Relaxed surfaces of Cs3SeS4 (P-1)

Miller indices refer to the conventional cell with roughly a = 6.7 Å, b = 5.2 Å, c = 17.8 Å, alpha = 86.6°, beta = 86.2°, gamma = 112.7°. A slab's termination, or an adsorbate's site, needn't be the most stable one. Unless it was free, the lattice is the bulk crystal's, which may come from another functional.

A (001) slab (6 Cs, 8 S and 2 Se atoms), relaxed in r2SCAN+rVV10 with the first 6 atoms held:
16
Lattice="5.1492 0 0 2.5659 6.1657 0 0 0 31.1287" pbc="T T F"
Cs 1.549 0.904 13.7
S 3.732 3.648 13.937
S 1.851 4.448 13.933
S 6.404 4.935 15.942
S 2.801 5.918 16.875
Cs 3.396 2.529 17.198
Cs 2.648 1.669 8.106
Se 2.653 5.406 8.466
Se 5.201 0.685 10.383
Cs 5.214 4.336 10.747
Cs 5.363 5.343 19.432
S 0.839 1.976 19.778
S 2.377 2.973 20.719
S 1.782 3.509 22.726
S 5.049 4.296 22.72
Cs 4.673 0.896 22.872

A (101) slab (12 Cs, 16 S and 4 Se atoms), relaxed in r2SCAN+rVV10 with the first 14 atoms held:
32
Lattice="5.1492 0 0 1.512 18.254 0 0 0 26.1769" pbc="T T F"
S 3.298 3.247 10.676
Se 4.054 15.97 11.007
Cs 5.152 0.178 11.548
S 1.417 3.446 11.45
Cs 1.753 6.881 11.742
S 4.33 9.507 11.664
Cs 5.644 12.867 12.007
Cs 3.6 3.884 14.17
Cs 2.342 9.87 14.435
S 4.914 7.244 14.513
Cs 4.093 16.573 14.629
S 2.678 13.306 14.727
Se 5.19 0.781 15.17
S 5.946 13.504 15.501
S 4.329 12.192 8.245
Cs 0.853 2.638 8.299
Cs 5.178 8.747 8.444
S 2.721 5.81 8.486
Cs 1.519 15.05 8.569
Se 4.097 17.559 9.193
S 3.074 12.125 9.845
S 4.017 5.108 9.916
S 2.734 10.208 10.539
S 1.361 6.544 15.638
S 1.022 4.626 16.332
S 5.227 11.643 16.261
Se 1.51 17.446 16.984
Cs 2.576 1.701 17.608
Cs 4.066 8.004 17.733
S 1.374 10.941 17.691
S 4.915 4.559 17.932
Cs 3.242 14.113 17.878

A (01-2) slab (18 Cs, 24 S and 6 Se atoms), relaxed in r2SCAN+rVV10 with the first 16 atoms held:
48
Lattice="6.685 0 0 -2.8038 20.9134 0 0 0 27.8755" pbc="T T F"
S -0.032 17.075 12.21
S 2.077 9.64 13.085
Cs 0.682 0.553 13.197
Cs 4.931 7.058 13.19
Cs -0.97 11.26 13.301
S -1.496 17.837 13.415
Se 5.348 3.479 13.61
S 4.2 14.579 13.758
S 2.387 11.391 14.117
Se 4.043 1.578 14.265
S 1.398 8.133 14.461
Cs 0.872 14.71 14.575
Cs 2.024 4.503 14.679
Cs 1.656 18.912 14.686
S -2.175 16.33 14.79
S -0.067 8.895 15.665
S 1.29 15.668 8.125
S 3.586 6.29 8.834
S -0.537 15.065 8.828
Cs -0.201 18.757 9.018
Cs 3.09 12.837 9.16
S 4.789 7.811 9.494
Se 0.534 0.904 9.617
Cs 1.419 8.895 9.589
Cs -0.241 4.484 9.747
S -0.263 11.83 9.827
Se 3.231 19.854 10.312
S 3.045 5.154 10.5
S -0.369 13.806 10.47
Cs 3.901 1.651 10.724
Cs 3.372 16.445 10.918
S 1.843 6.258 11.758
S -1.942 19.712 16.117
Cs 3.214 9.525 16.957
Cs 5.49 3.406 17.151
S 0.27 12.164 17.405
S 3.542 20.816 17.376
Se 3.356 6.116 17.564
S 0.165 14.14 18.049
Cs 2.947 0.573 18.128
Se 2.172 4.153 18.258
Cs -1.517 17.075 18.286
S 1.798 18.159 18.382
Cs 3.497 13.133 18.716
Cs 0.103 7.213 18.858
S 0.439 10.905 19.048
S 3 19.68 19.041
S 5.297 10.302 19.75

A (1-10) slab (18 Cs, 24 S and 6 Se atoms), relaxed in r2SCAN+rVV10 with the first 18 atoms held:
48
Lattice="6.6783 0 0 1.9896 17.7062 0 0 0 29.9399" pbc="T T F"
Cs 3.639 7.768 12.244
Cs 7.007 10.023 12.943
S 5.844 13.285 13.006
Cs 5.994 1.332 13.274
Cs 2.538 13.54 13.962
S 7.017 6.544 14.118
Se 2.6 1.057 14.649
S 4.106 10.379 14.789
S 6.796 4.549 14.891
S 5.828 13.325 15.049
S 1.84 7.496 15.151
Se 3.346 16.817 15.29
S 5.608 11.33 15.822
Cs 3.408 4.335 15.978
Cs 6.631 16.543 16.666
S 6.781 4.589 16.934
Cs 5.618 7.852 16.997
Cs 2.307 10.107 17.696
S 4.19 13.15 8.195
Cs 5.226 9.887 8.369
Cs 4.028 1.295 8.696
Cs 7.554 13.591 9.239
S 4.892 6.466 9.411
Se 0.616 0.979 9.879
S 2.185 10.324 9.967
S 4.721 4.487 10.062
S 4.112 13.215 10.224
S 6.55 7.349 10.25
Se 7.953 16.817 10.567
S 3.64 11.253 11.078
Cs 1.265 4.28 11.285
Cs 4.583 16.438 11.907
S 4.589 4.402 12.114
S 8.035 13.472 17.826
Cs 1.363 1.437 18.033
Cs 4.681 13.595 18.655
S 2.306 6.621 18.862
Se 4.671 1.058 19.373
S 1.835 4.66 19.716
S 6.075 10.526 19.69
S 7.904 13.388 19.877
S 3.762 7.55 19.973
Se 5.33 16.896 20.061
S 7.732 11.408 20.529
Cs 5.071 4.283 20.701
Cs 1.919 16.58 21.244
Cs 7.399 7.987 21.571
S 1.756 4.725 21.745

A (-111) slab (18 Cs, 24 S and 6 Se atoms), relaxed in r2SCAN+rVV10 with the first 20 atoms held:
48
Lattice="6.6783 0 0 0.0112 18.2518 0 0 0 30.8948" pbc="T T F"
Cs 4.016 1.646 12.801
S 1.871 13.92 13.028
S 1.651 11.793 13.254
Cs 1.661 8.129 13.483
Se 0.622 1.023 14.058
Se 6.068 17.229 14.17
Cs 5.029 10.123 14.745
S 5.038 6.459 14.974
S 4.818 4.332 15.2
Cs 2.674 16.605 15.427
S 3.866 13.257 15.656
Cs 1.43 3.842 16.194
S 6.54 7.109 16.219
S 2.128 9.987 16.621
Cs 0.56 13.254 16.645
S 4.802 3.838 17.183
Cs 5.994 0.49 17.412
S 3.85 12.764 17.639
S 3.63 10.636 17.865
Cs 3.639 6.972 18.094
Cs 2.252 2.716 8.4
Se 5.493 2.168 9.542
Se 4.219 0.131 9.611
Cs 3.029 11.187 10.145
S 2.851 7.629 10.387
S 2.745 5.549 10.502
Cs 0.816 17.73 10.837
S 1.951 14.378 11.042
S 4.514 8.333 11.381
Cs 5.976 5.069 11.603
S 0.162 11.15 11.99
Cs 5.262 14.448 12.177
S 2.627 4.925 12.46
Se 2.671 18.068 18.612
Se 1.474 16.006 18.841
Cs 0.214 8.998 19.333
S 0.302 5.342 19.543
S 6.46 3.224 19.889
Cs 4.798 15.638 20.052
S 5.834 12.267 20.256
Cs 3.025 2.597 20.737
S 1.721 5.951 20.893
Cs 2.49 12.082 21.072
S 3.991 8.946 21.374
S 6.399 2.793 21.87
S 5.744 11.747 22.254
S 5.624 9.666 22.404
Cs 5.343 6.002 22.514

A (-112) slab (18 Cs, 24 S and 6 Se atoms), relaxed in r2SCAN+rVV10 with the first 20 atoms held:
48
Lattice="6.6783 0 0 -1.9672 19.9486 0 0 0 29.1394" pbc="T T F"
S -0.327 13.863 12.24
S 2.84 6.154 12.409
S -0.107 15.985 12.512
S 3.06 8.276 12.681
Cs 6.13 5.448 13.262
Cs 3.05 11.894 13.305
Cs 4.016 1.905 13.673
S 4.562 8.621 14.042
S 2.824 5.216 14.224
Se 4.09 18.94 14.388
Se 0.622 1.008 14.752
S 1.887 14.733 14.915
S 0.149 11.328 15.098
Cs 0.695 18.043 15.466
Cs 1.661 8.054 15.834
Cs -1.419 14.501 15.877
S 1.651 11.672 16.459
S 4.818 3.963 16.628
S 1.871 13.794 16.731
S 5.038 6.085 16.899
S 0.937 8.309 8.134
S 0.953 10.361 8.497
Cs 1.041 13.959 9.066
Cs 4.195 7.801 9.208
Cs 1.963 3.924 9.468
S 2.595 10.911 9.622
S 0.863 7.301 9.937
Se 4.061 1.193 10.221
Se 5.259 3.248 10.561
S -0.03 16.894 10.688
S 4.868 13.504 10.861
Cs 0.667 0.28 11.227
Cs -0.175 10.219 11.679
Cs 3.278 16.663 11.826
Cs 1.433 3.286 17.313
Cs 4.886 9.729 17.46
Cs 4.044 19.669 17.913
S -0.157 6.445 18.279
S 4.741 3.054 18.451
Se -0.548 16.7 18.578
Se 0.65 18.755 18.918
S 3.848 12.648 19.203
S 2.116 9.037 19.517
Cs 2.748 16.025 19.672
Cs 0.516 12.147 19.932
Cs 3.67 5.989 20.073
S 3.758 9.588 20.642
S 3.774 11.64 21.005

A (013) slab (18 Cs, 24 S and 6 Se atoms), relaxed in r2SCAN+rVV10 with the first 22 atoms held:
48
Lattice="6.685 0 0 0.4601 21.7366 0 0 0 28.8247" pbc="T T F"
S 5.222 20.911 11.735
S 3.079 18.242 12.028
Cs 4.661 2.689 12.304
Cs 1.308 5.578 12.653
S 3.351 11.762 12.929
S 3.758 20.087 12.899
S 1.207 9.092 13.221
Se 1.337 2.091 13.658
S 0.779 15.774 13.884
Cs 4.136 15.069 14.316
Cs 4.215 7.926 14.448
Cs 6.91 19.321 14.376
Cs 0.304 12.179 14.509
S 3.661 11.474 14.941
Se 2.642 3.42 15.167
S 3.232 18.156 15.603
S 0.682 7.16 15.926
S 1.089 15.486 15.896
Cs 3.131 21.67 16.172
Cs 6.003 2.822 16.521
S 1.361 9.006 16.797
S 5.903 6.336 17.089
S 5.476 12.404 8.161
S 3.658 11.549 8.58
Cs 2.707 8.051 8.966
S 5.679 14.227 9.128
Se 3.434 4.843 9.855
S 2.774 18.493 10.024
Cs 2.447 14.328 10.287
Cs 6.101 17.578 10.53
Cs 1.559 0.165 10.646
Cs 5.914 10.406 10.821
S 5.852 14.049 11.2
Se 4.648 6.327 11.304
S 2.622 9.946 12.032
S 1.817 17.302 16.793
Se 6.477 20.92 17.52
S 5.273 13.199 17.625
Cs 5.211 16.842 18.004
Cs 2.42 5.347 18.179
Cs 5.024 9.67 18.295
Cs 1.992 12.919 18.537
S 1.666 8.755 18.801
Se 0.545 0.668 18.97
S 5.445 13.021 19.697
Cs 1.732 19.197 19.859
S 0.782 15.699 20.244
S 5.649 14.844 20.663

A (01-1) slab (18 Cs, 24 S and 6 Se atoms), relaxed in r2SCAN+rVV10 with the first 18 atoms held:
48
Lattice="6.685 0 0 -0.814 18.8195 0 0 0 31.4104" pbc="T T F"
S 1.958 14.58 12.658
S -0.495 11.811 13.637
S 0.494 15.067 13.997
S 1.923 5.851 14.285
Cs 2.861 11.764 14.462
Cs -0.132 18.659 14.559
S -0.185 13.301 15.019
Cs 3.646 15.846 15.468
Se 5.348 2.609 15.588
Se 4.043 0.613 15.822
Cs 4.931 6.196 15.942
S 2.077 8.741 16.392
Cs 2.024 3.382 16.851
Cs 5.715 10.278 16.948
S -0.032 16.191 17.125
S 1.398 6.974 17.413
S 2.387 10.231 17.774
S -0.067 7.462 18.753
S 3.835 13.291 8.007
Cs 4.427 9.907 8.636
S 1.088 10.42 9.51
S 2.632 13.472 9.627
Cs 1.9 16.94 9.978
S 2.325 11.651 10.614
Cs 5.922 13.681 10.705
Se 0.592 0.889 11.135
S 3.45 6.234 11.265
Se 5.3 17.62 11.425
Cs -0.172 4.47 11.914
S 4.666 7.757 11.902
Cs 3.975 1.43 12.365
Cs 1.236 8.777 12.498
S 3.115 4.948 12.871
S 5.461 17.094 18.54
Cs 0.655 13.265 18.912
Cs 5.416 1.792 19.045
S 3.91 14.285 19.508
Cs 2.063 17.572 19.496
Se 3.277 4.422 19.985
S 5.127 15.808 20.146
Se 2.113 2.333 20.276
Cs 2.655 8.361 20.705
S -0.433 10.391 20.797
Cs -0.008 5.102 21.432
S 5.945 8.569 21.784
S 0.803 11.621 21.901
Cs 4.149 12.134 22.775
S 4.741 8.751 23.403

A (01-1) slab (30 Cs, 40 S and 10 Se atoms), relaxed in r2SCAN+rVV10 with the first 22 atoms held:
80
Lattice="6.685 0 0 -0.814 18.8195 0 0 0 40.3454" pbc="T T F"
S -0.032 16.191 17.125
S 1.398 6.974 17.413
S 2.387 10.231 17.774
S 4.2 13.422 18.104
S 5.189 16.679 18.465
S -0.067 7.462 18.753
Cs 0.872 13.375 18.93
Cs 5.377 1.451 19.027
S 4.51 14.912 19.486
Cs 1.656 17.457 19.936
Se 3.358 4.221 20.056
Se 2.053 2.224 20.29
Cs 2.941 7.807 20.41
S 0.087 10.352 20.859
Cs 0.034 4.994 21.319
Cs 3.725 11.889 21.416
S 4.664 17.802 21.593
S 6.093 8.586 21.881
S 0.397 11.842 22.241
S 2.21 15.033 22.572
S 3.199 18.29 22.932
S 4.628 9.073 23.22
S 3.88 13.037 8.102
Cs 4.567 9.624 8.814
S 1.263 10.234 9.67
S 2.84 13.282 9.82
Cs 1.648 16.756 9.833
Cs -0.522 13.199 10.622
S 2.521 11.44 10.779
Se 0.363 0.672 11.006
Se 5.051 17.414 11.278
S 3.38 6.076 11.35
Cs 6.373 4.175 11.988
S 4.677 7.511 12.046
Cs 3.775 1.18 12.334
Cs 1.284 8.643 12.704
S 2.979 4.743 12.897
S 1.392 15.203 12.965
S -0.545 14.867 13.564
S 6.018 11.446 13.769
S 1.789 5.607 14.342
Cs 2.691 12.186 14.313
Cs -0.194 18.381 14.385
S 6.068 13.221 14.855
Se 5.371 2.542 15.432
Cs 3.467 15.923 15.641
Cs 4.942 6.199 15.709
Se 4.045 0.583 15.819
S 2.026 8.756 16.391
Cs 2.021 3.264 16.868
Cs 5.694 10.341 17.086
Cs 5.588 14.923 23.259
Cs 3.39 3.181 23.477
S 2.571 16.508 23.955
Se 1.366 5.862 24.526
Cs 0.469 0.246 24.636
Cs 1.13 9.341 24.705
Se 0.04 3.903 24.913
S 5.214 12.043 25.49
S 3.622 0.837 26.003
Cs 4.79 6.883 25.96
Cs 1.906 13.078 26.033
S 5.263 13.819 26.577
S 5.142 10.397 26.781
S 2.432 1.701 27.449
S 3.205 10.061 27.381
Cs 3.313 16.622 27.641
Cs 1.636 5.264 28.012
S -0.08 17.753 28.3
Cs 5.723 2.269 28.357
S 2.031 0.368 28.995
Se 6.231 7.85 29.068
Se 5.048 5.772 29.339
S 2.076 13.824 29.567
Cs 5.119 12.066 29.724
Cs 2.948 8.508 30.512
S 1.757 11.982 30.525
S 3.334 15.031 30.676
Cs 0.03 15.641 31.532
S 0.717 12.227 32.244

A (1-11) slab (18 Cs, 24 S and 6 Se atoms), relaxed in r2SCAN+rVV10 with the first 22 atoms held:
48
Lattice="6.6783 0 0 -2.7103 18.4144 0 0 0 30.5014" pbc="T T F"
S -0.594 12.516 12.419
Cs 4.641 0.541 12.641
S 2.317 8.638 12.76
S 0.908 13.701 13.171
Cs 1.294 3.384 13.29
S 3.819 9.823 13.512
S 2.097 6.91 14.022
S 3.123 16.171 14.516
Se 4.578 3.474 14.69
Cs 5.387 6.983 15.127
Cs 0.918 10.644 15.204
Cs 4.285 13.003 15.298
Cs -0.184 16.664 15.375
Se 3.335 1.759 15.812
S 2.081 7.476 15.985
S 3.107 16.738 16.48
S 1.385 13.824 16.989
Cs -0.059 1.849 17.212
S 4.295 9.946 17.331
S 2.886 15.01 17.741
Cs 3.273 4.692 17.86
S -0.881 11.132 18.083
S 0.511 7.777 8.174
Cs 6.123 2.488 8.97
S 0.247 5.887 9.038
S 2.097 8.742 9.037
S 1.324 14.853 9.919
Se 2.704 2.204 10.144
Cs 3.312 5.764 10.478
Cs -0.905 9.258 10.75
Cs 2.459 11.77 10.792
Cs -1.978 15.571 10.763
S -0.025 5.962 11.094
Se 1.322 0.579 11.23
S 1.241 15.402 11.87
S 3.963 8.246 18.631
Se -0.087 4.654 19.271
S -1.45 17.685 19.407
Cs 0.503 8.076 19.738
Cs 2.745 11.877 19.709
Cs -0.57 14.39 19.751
Cs 1.891 17.883 20.023
Se 5.21 3.029 20.358
S 3.879 8.794 20.582
Cs 1.791 2.745 21.531
S 3.106 14.906 21.464
S -1.722 17.76 21.464
S -1.986 15.87 22.327

A (011) slab (36 Cs, 48 S and 12 Se atoms), relaxed in r2SCAN+rVV10 with the first 38 atoms held:
96
Lattice="13.3699 0 0 -3.5194 17.9752 0 0 0 30.7035" pbc="T T F"
Cs 6.003 1.79 12.549
Cs 12.688 1.79 12.549
Cs 2.93 14.115 12.867
Cs 9.615 14.115 12.867
Cs 2.225 4.683 13.159
Cs 8.91 4.683 13.159
Cs -0.848 17.008 13.477
Cs 5.837 17.008 13.477
S 3.484 10.701 13.949
S 10.169 10.701 13.949
S -0.747 13.591 14.476
S 5.938 13.591 14.476
Cs 0.156 10.25 14.643
Cs 6.841 10.25 14.643
S 5.377 4.627 14.822
S 12.062 4.627 14.822
S -0.629 6.668 14.814
S 6.056 6.668 14.814
Se 2.513 17.051 14.957
Se 9.198 17.051 14.957
Se 0.653 0.924 15.747
Se 7.338 0.924 15.747
S 3.794 11.307 15.889
S 10.479 11.307 15.889
S -2.212 13.348 15.881
S 4.473 13.348 15.881
Cs 3.01 7.725 16.061
Cs 9.694 7.725 16.061
S 3.913 4.384 16.227
S 10.598 4.384 16.227
S -0.319 7.274 16.754
S 6.366 7.274 16.754
Cs 4.014 0.967 17.226
Cs 10.699 0.967 17.226
Cs 0.94 13.292 17.545
Cs 7.625 13.292 17.545
Cs 0.235 3.86 17.836
Cs 6.92 3.86 17.836
Cs 4.505 14.59 8.62
Cs -2.202 14.622 8.758
Cs 11.314 0.006 8.959
Cs 3.445 4.821 9.05
Cs 1.185 17.721 9.04
S 0.662 6.899 9.294
S -1.146 11.388 9.36
S 5.433 11.396 9.442
S 1.112 14.226 9.611
S 7.826 14.356 9.642
S 0.011 4.983 9.77
S 7.396 5.454 10.058
S 7.862 7.48 10.099
Se -2.161 17.88 10.085
Cs 8.784 10.974 10.202
Se 4.513 17.664 10.191
Cs 2.088 10.958 10.483
S 1.998 7.491 10.771
Se 2.669 1.723 10.936
Se 9.177 1.649 10.963
S 6.51 14.181 11.205
S -1.115 12.081 11.271
S 5.723 12.13 11.331
S -0.085 14.111 11.26
S 5.875 5.087 11.409
S -0.961 5.005 11.576
Cs -1.497 8.316 11.557
Cs 5.084 8.397 11.747
S 8.477 8.051 11.999
Cs -2.738 16.129 18.178
Cs 3.925 16.162 18.274
S 1.449 9.751 18.421
S 8.129 9.816 18.411
S 3.875 12.753 19.183
S 10.588 12.785 19.191
S 4.09 5.861 19.438
Cs 4.887 9.547 19.393
Cs -1.803 9.556 19.387
S 3.453 3.795 19.465
Se 7.377 16.315 19.544
S 10.671 5.578 19.596
Se 0.659 16.338 19.618
S 10.038 3.625 20.02
Se 12.208 0.226 20.246
Se 5.449 0.248 20.393
S 1.782 10.38 20.369
S 8.462 10.446 20.362
S 2.289 12.41 20.435
S 8.992 12.467 20.433
Cs 1.094 6.886 20.822
Cs 7.823 7.049 20.775
S 2.012 3.501 20.875
S 8.208 3.615 20.99
S 11.1 6.574 21.337
S 4.433 6.466 21.365
Cs 2.052 0.043 21.745
Cs 9.069 0.298 21.751
Cs 5.187 3.213 22.27

A (112) slab (24 Cs, 32 S and 8 Se atoms), relaxed in r2SCAN+rVV10 with the first 26 atoms held:
64
Lattice="9.8897 0 0 -1.5918 18.2472 0 0 0 29.2223" pbc="T T F"
Se 1.972 18.2 12.318
Cs 5.584 17.832 12.56
Cs 1.109 8.842 12.67
S 1.545 5.415 12.933
S 4.283 7.49 12.896
S 2.177 12.313 13.212
S 4.915 14.388 13.175
Cs 5.351 10.961 13.437
Cs 0.877 1.971 13.547
Cs -0.944 14.546 13.52
S 2.946 14.259 13.707
Se 4.488 1.603 13.79
S 8.636 11.049 14.419
S 3.688 7.976 14.803
Se 7.835 17.422 15.433
S 9.378 4.766 15.515
Cs 3.379 4.479 15.702
Cs 1.558 17.054 15.675
Cs 6.973 8.064 15.785
S 7.409 4.637 16.047
S 0.257 6.712 16.011
S 8.041 11.535 16.326
S 0.889 13.61 16.29
Cs 1.325 10.183 16.552
Cs 6.74 1.193 16.662
Se 0.463 0.825 16.904
S 6.308 12.734 8.581
Se 7.698 0.892 9.209
S 7.502 6.339 9.31
Cs 1.103 0.017 9.455
Cs 0.771 5.156 9.63
Cs 5.021 9.65 9.599
S 5.517 6.206 9.745
S 8.203 8.283 9.694
Cs -0.518 11.65 9.791
S -0.011 14.956 10.229
Cs 3.483 15.093 10.19
S 7.831 15.317 10.274
S 6.681 13.593 10.401
Cs 5.079 2.722 10.461
Se 8.674 2.428 10.771
S 2.747 11.814 11.299
S 7.761 8.857 11.632
S 3.473 5.571 12.284
Cs 7.278 5.314 12.642
Cs 5.045 13.711 16.58
S -1.039 13.454 16.939
S 4.563 10.168 17.591
S -0.313 7.211 17.923
Se 3.65 16.597 18.451
S 5.643 5.432 18.821
Cs 7.244 16.303 18.761
S 4.493 3.708 18.948
Cs 8.841 3.932 19.032
S 2.445 4.069 18.993
Cs 2.952 7.375 19.432
S 4.12 10.742 19.528
S 6.807 12.819 19.477
Cs 7.303 9.375 19.624
Cs 1.664 13.869 19.593
Cs 2.923 0.761 19.768
S 4.821 12.686 19.912
Se 4.626 18.133 20.013
S 6.015 6.291 20.641

A (11-1) slab (24 Cs, 32 S and 8 Se atoms), relaxed in r2SCAN+rVV10 with the first 30 atoms held:
64
Lattice="9.8897 0 0 -3.78 18.4539 0 0 0 28.2872" pbc="T T F"
S 6.448 11.361 11.66
S -1.299 14.516 11.977
S 2.095 7.521 12.149
Cs 2.731 14.828 12.194
Cs 2.714 2.185 12.425
Se 1.621 18.276 12.387
S 6.621 14.675 12.5
S 1.326 5.592 12.707
Se 6.326 1.99 12.821
Cs 5.233 18.081 12.782
Cs 5.216 5.438 13.014
S 5.852 12.745 13.059
S -0.643 5.75 13.231
S 1.5 8.905 13.548
Cs -0.863 11.694 13.938
Cs 4.785 9.478 14.349
S 2.422 12.268 14.74
S 4.565 15.423 15.056
S 7.959 8.427 15.228
Cs -1.295 15.734 15.273
Se 1.375 0.728 15.467
Cs 8.578 3.091 15.505
S 2.595 15.581 15.58
S 7.19 6.498 15.787
Cs 4.987 0.533 15.862
Se 2.3 2.896 15.9
Cs 1.19 6.345 16.093
S 1.826 13.652 16.138
S 5.221 6.656 16.311
S 7.364 9.811 16.627
S 0.362 13.304 8.316
Cs 2.899 7.29 8.495
S 0.828 9.928 8.64
S 2.059 14.265 8.969
Cs 6.68 13.73 9.127
S 6.231 6.744 9.167
Cs 6.795 1.024 9.343
S -0.081 11.616 9.428
Se 5.716 17.194 9.414
Cs -0.587 16.903 9.576
S 3.997 4.194 9.739
Se 0.515 0.925 9.779
S 5.963 4.751 9.751
Cs -0.585 4.201 10.187
S 5.455 8.036 10.579
Cs 3.043 11.082 10.878
Cs -1.179 8.661 11.231
Cs 5.1 12.512 17.056
Cs 0.878 10.091 17.409
S -1.534 13.137 17.709
Cs 4.506 16.972 18.1
Se 7.186 1.793 18.508
S -2.042 16.421 18.537
S -0.075 16.978 18.548
Cs 4.509 4.269 18.711
Cs 0.906 1.694 18.944
Se 8.095 3.978 18.873
S 4.003 9.557 18.859
S -2.31 14.428 19.12
Cs 7.131 7.442 19.16
S 1.863 6.907 19.319
S 3.094 11.245 19.648
Cs 1.022 13.882 19.792
S 3.56 7.868 19.971

A (110) slab (24 Cs, 32 S and 8 Se atoms), relaxed in r2SCAN+rVV10 with the first 30 atoms held:
64
Lattice="9.8897 0 0 0.246 17.8159 0 0 0 30.5743" pbc="T T F"
S 6.753 13.154 12.237
Cs 0.893 13.423 12.505
S 4.784 13.219 12.78
S 4.015 11.222 12.997
Se 9.673 16.786 13.291
Cs 3.395 16.525 13.647
Cs 6.74 1.291 13.737
Cs 2.947 7.781 13.703
Cs 7.189 10.035 13.681
Se 0.463 1.03 14.093
S 6.121 6.594 14.387
S 5.352 4.597 14.604
S 0.584 10.461 14.57
Cs 9.242 4.393 14.88
S 3.383 4.662 15.147
S 2.727 13.514 15.427
Cs 6.757 13.783 15.695
S 5.526 7.715 16.004
S 0.758 13.579 15.97
S 9.878 11.582 16.187
Se 5.647 17.146 16.481
Cs 9.259 16.885 16.837
Cs 2.714 1.651 16.927
Cs 8.811 8.141 16.893
Cs 3.163 10.395 16.871
Se 6.326 1.39 17.283
S 2.095 6.954 17.577
S 1.326 4.957 17.794
Cs 5.216 4.753 18.069
S 9.247 5.023 18.337
S 8.097 9.88 8.511
S 1.505 12.83 9.208
S 9.344 13.028 9.212
Cs 4.966 12.768 9.267
S 8.311 11.353 9.925
Cs 1.274 9.56 10.004
Se 3.846 16.287 10.199
Cs 7.346 16.052 10.437
Cs 0.932 0.698 10.5
Cs 7.02 7.291 10.517
Se 4.5 0.571 10.935
S 0.45 6.282 11.204
S 4.586 10.056 11.398
S 7.935 3.888 11.489
S 9.936 4.256 11.526
Cs 3.444 3.699 11.871
S 9.624 7.438 12.762
S 6.376 10.738 17.812
Cs 2.666 14.477 18.703
S 6.064 13.921 19.048
S 8.064 14.288 19.086
S 1.524 8.12 19.176
S 5.659 11.894 19.37
Se 1.61 17.605 19.64
Cs 8.653 2.125 20.138
Cs 8.979 10.885 20.057
Cs 5.178 17.478 20.074
Se 2.264 1.89 20.375
S 7.688 6.823 20.65
Cs 4.835 8.616 20.571
Cs 1.143 5.408 21.308
S 6.655 5.148 21.362
S 4.604 5.346 21.366
S 7.903 8.296 22.064

A (110) slab (36 Cs, 48 S and 12 Se atoms), relaxed in r2SCAN+rVV10 with the first 32 atoms held:
96
Lattice="9.8897 0 0 0.246 17.8159 0 0 0 36.9542" pbc="T T F"
S 2.727 13.514 15.427
Cs 6.757 13.783 15.695
S 5.526 7.715 16.004
S 0.758 13.579 15.97
S 9.878 11.582 16.187
Se 5.647 17.146 16.481
Cs 9.259 16.885 16.837
Cs 2.714 1.651 16.927
Cs 8.811 8.141 16.893
Cs 3.163 10.395 16.871
Se 6.326 1.39 17.283
S 2.095 6.954 17.577
S 1.326 4.957 17.794
S 6.448 10.821 17.76
Cs 5.216 4.753 18.069
S 9.247 5.023 18.337
S 8.591 13.874 18.617
Cs 2.731 14.143 18.885
S 1.5 8.075 19.194
S 6.621 13.939 19.16
S 5.852 11.943 19.377
Se 1.621 17.506 19.671
Cs 5.233 17.246 20.027
Cs 8.578 2.011 20.117
Cs 4.785 8.502 20.083
Cs 9.026 10.755 20.061
Se 2.3 1.751 20.473
S 7.959 7.314 20.767
S 2.422 11.181 20.95
S 7.19 5.317 20.984
Cs 1.19 5.114 21.259
S 5.221 5.383 21.527
Cs 5.049 11.947 8.713
S 7.938 9.955 9
S 9.521 13.049 9.007
S 1.633 12.645 9.169
S 8.31 11.698 10.045
Se 3.699 16.124 10.086
Cs 7.177 15.802 10.264
Cs 0.845 0.627 10.43
Cs 1.099 9.569 10.497
Cs 6.972 6.99 10.583
Se 4.425 0.382 10.825
S 8.075 3.614 11.307
S 4.483 9.478 11.255
S 0.444 6.175 11.374
S 0.129 4.132 11.637
Cs 3.56 3.543 11.808
S 4.225 12.875 11.856
Cs 0.815 13.426 12.407
S 3.769 10.958 12.545
S 6.089 13.47 12.486
S 9.457 7.253 12.911
Se 9.635 16.715 13.232
Cs 7.127 10.183 13.342
Cs 6.736 1.158 13.641
Cs 3.476 16.297 13.566
Cs 2.761 7.721 13.922
Se 0.508 0.938 13.996
S 6.025 6.628 14.332
S 5.47 4.613 14.61
S 0.511 10.461 14.555
Cs 9.023 4.219 14.905
S 3.473 4.493 15.046
S 4.475 14.403 21.908
Cs 8.814 14.678 22.049
S 2.477 14.284 22.345
S 7.436 8.436 22.4
S 1.922 12.269 22.622
Se 7.194 0.142 22.958
Cs 5.186 11.175 23.032
Cs 1.212 17.739 23.313
Cs 4.472 2.6 23.389
Cs 0.821 8.713 23.612
Se 8.202 2.181 23.723
S 8.38 11.644 24.043
S 4.179 7.939 24.41
S 1.859 5.427 24.469
Cs 7.133 5.471 24.547
S 3.723 6.022 25.099
Cs 4.388 15.354 25.146
S 7.818 14.764 25.317
S 7.503 12.721 25.581
S 9.763 15.282 25.647
S 3.465 9.419 25.699
Se 3.276 0.698 26.129
Cs 0.976 11.907 26.371
Cs 6.856 0.454 26.525
Cs 6.848 9.328 26.457
Cs 0.771 3.095 26.691
Se 4.249 2.773 26.868
S 9.527 7.199 26.909
S 6.314 6.251 27.786
S 8.316 5.848 27.947
S 9.899 8.941 27.954
Cs 2.899 6.95 28.241
